Relaxed structures: P63/mmc WB2(10-12) on Fm-3m VN(100)

1 cell of WB2(10-12) on 5 of VN(100), with [1-210] along [011]; the film is strained by −2.5% and −3.6% in the plane and +2.1% along its normal. The learned potential PET-MAD placed the film on the substrate, for up to three pairs of terminations. DFT then relaxed up to 6 Å on each side of the interface, with the rest of the substrate held and the rest of the film rigid, and the same atoms of each slab alone.

The interface (40 B, 30 N, 30 V and 20 W atoms), relaxed in r2SCAN+rVV10:
120
Lattice="2.8987 0 0 0 14.4937 0 0 0 38.4" pbc="T T F"
N 0.005 0.003 7.237
N 0.005 2.902 7.237
N 0.005 5.801 7.237
N 0.005 8.699 7.237
N 0.005 11.598 7.237
V 1.45 1.45 7.486
V 1.45 4.349 7.486
V 1.45 7.248 7.486
V 1.45 10.147 7.486
V 1.45 13.045 7.486
V 0.002 2.895 9.287
V 0.002 5.794 9.287
V 0.002 8.693 9.287
V 0.002 11.591 9.287
V 0.002 14.49 9.287
N 1.453 1.447 9.399
N 1.453 4.346 9.399
N 1.453 7.245 9.399
N 1.453 10.143 9.399
N 1.453 13.042 9.399
N 0 0 11.433
V 1.449 1.449 11.433
N 0 2.899 11.433
V 1.449 4.348 11.433
N 0 5.798 11.433
V 1.449 7.247 11.433
N 0 8.696 11.433
V 1.449 10.146 11.433
N 0 11.595 11.433
V 1.449 13.044 11.433
V 0.012 2.821 13.41
V 0.008 5.65 13.409
N 1.45 7.223 13.392
V 2.896 8.703 13.431
N 1.448 10.186 13.426
V 2.897 11.713 13.431
V 0.008 14.446 13.39
N 1.457 4.269 13.519
N 1.456 1.406 13.582
N 1.452 13.067 13.58
N 0.001 5.838 15.424
V 1.446 7.388 15.399
N 0.002 8.736 15.43
V 1.457 10.118 15.451
V 1.449 4.378 15.615
N 0.004 11.6 15.579
N 0.003 2.851 15.67
N 0.004 14.42 15.68
V 1.454 1.332 15.788
V 1.453 12.984 15.897
V 0.004 6.023 17.393
N 1.453 7.435 17.362
N 1.453 4.449 17.51
N 1.452 10.014 17.488
V 0.005 2.761 17.637
V 0.004 0.104 17.719
V 0.003 11.438 17.682
N 1.454 1.434 17.863
N 1.453 12.974 17.887
V 0.003 8.75 18.053
W 1.453 4.836 19.451
B 0.004 6.634 19.545
B 0.004 10.698 19.822
W 1.453 12.499 19.933
B 1.453 2.847 20.326
B 0.004 14.216 20.279
B 1.453 6.904 20.351
W 0.004 8.65 20.665
B 0.004 3.697 20.76
B 1.453 10.443 20.835
B 1.453 14.478 21.081
W 0.004 1.656 21.536
W 0.004 5.746 21.82
B 1.453 7.486 22.028
B 1.453 11.573 22.278
B 0.004 3.717 22.619
W 0.004 13.299 22.555
B 1.453 0.496 22.856
B 0.004 7.785 22.855
W 1.453 9.543 23.083
B 1.453 4.611 23.192
B 0.004 11.277 23.368
B 0.004 0.814 23.708
W 1.453 2.567 23.976
W 1.453 6.635 24.258
B 0.004 8.383 24.491
B 0.005 12.435 24.791
B 1.454 4.588 25.032
W 1.453 14.172 25.093
B 0.003 1.426 25.349
B 1.453 8.655 25.329
B 0.004 5.492 25.64
W 0.004 10.402 25.585
B 1.454 12.139 25.882
B 1.452 1.716 26.189
W 0.004 3.454 26.426
W 0.005 7.502 26.732
B 1.454 9.257 26.978
B 1.455 13.33 27.26
W 0.004 0.568 27.538
B 0.004 5.454 27.529
B 0.005 9.561 27.835
B 1.453 2.326 27.851
B 1.454 6.342 28.08
W 1.455 11.272 28.066
B 0.005 13.013 28.308
B 0.003 2.638 28.686
W 1.452 4.323 28.936
W 1.456 8.374 29.167
B 0.006 10.039 29.644
B 0.005 14.24 29.81
W 1.455 1.473 29.962
B 1.454 6.362 30.103
B 0.005 7.123 30.334
B 1.455 10.419 30.375
W 0.006 12.129 30.38
B 1.455 13.807 30.539
B 0.006 2.757 31.089
B 1.454 3.449 31.196
W 0.004 5.095 31.231

The strained slab of P63/mmc WB2(10-12) alone (40 B and 20 W atoms), relaxed in r2SCAN+rVV10:
60
Lattice="2.8987 0 0 0 14.4937 0 0 0 25.6" pbc="T T F"
B 0.008 6.437 6.883
W 1.457 4.764 6.985
B 1.457 7.124 7.02
B 0.008 10.504 7.456
B 1.457 2.652 7.731
W 1.457 12.192 7.722
B 0.008 13.897 7.761
B 0.008 3.444 8.005
W 0.008 8.385 8.166
B 1.457 10.113 8.329
B 1.457 14.301 8.474
W 0.008 1.444 8.973
W 0.008 5.511 9.217
B 1.457 7.217 9.475
B 1.457 11.331 9.792
B 0.008 3.492 10.075
W 0.008 13.079 10.096
B 1.457 0.284 10.306
B 0.008 7.548 10.275
B 1.457 4.386 10.612
W 1.457 9.294 10.608
B 0.008 11.03 10.872
B 0.008 0.602 11.169
W 1.457 2.353 11.427
W 1.457 6.403 11.72
B 0.008 8.128 11.965
B 0.009 12.209 12.259
B 1.458 4.362 12.5
W 1.457 13.946 12.561
B 0.007 1.2 12.818
B 1.457 8.43 12.797
B 0.008 5.266 13.109
W 0.008 10.177 13.054
B 1.458 11.914 13.351
B 1.456 1.49 13.657
W 0.008 3.228 13.894
W 0.009 7.276 14.2
B 1.458 9.031 14.447
B 1.459 13.104 14.728
W 0.008 0.342 15.007
B 0.008 5.228 14.997
B 1.457 2.1 15.319
B 0.009 9.335 15.303
B 1.458 6.116 15.548
W 1.459 11.046 15.534
B 0.009 12.787 15.777
B 0.007 2.412 16.155
W 1.456 4.098 16.405
W 1.46 8.148 16.635
B 0.01 9.813 17.112
B 0.009 14.014 17.278
W 1.459 1.247 17.43
B 1.458 6.137 17.571
B 0.009 6.897 17.802
B 1.459 10.193 17.843
W 0.01 11.904 17.849
B 1.459 13.581 18.008
B 0.01 2.531 18.557
B 1.458 3.224 18.665
W 0.008 4.869 18.699
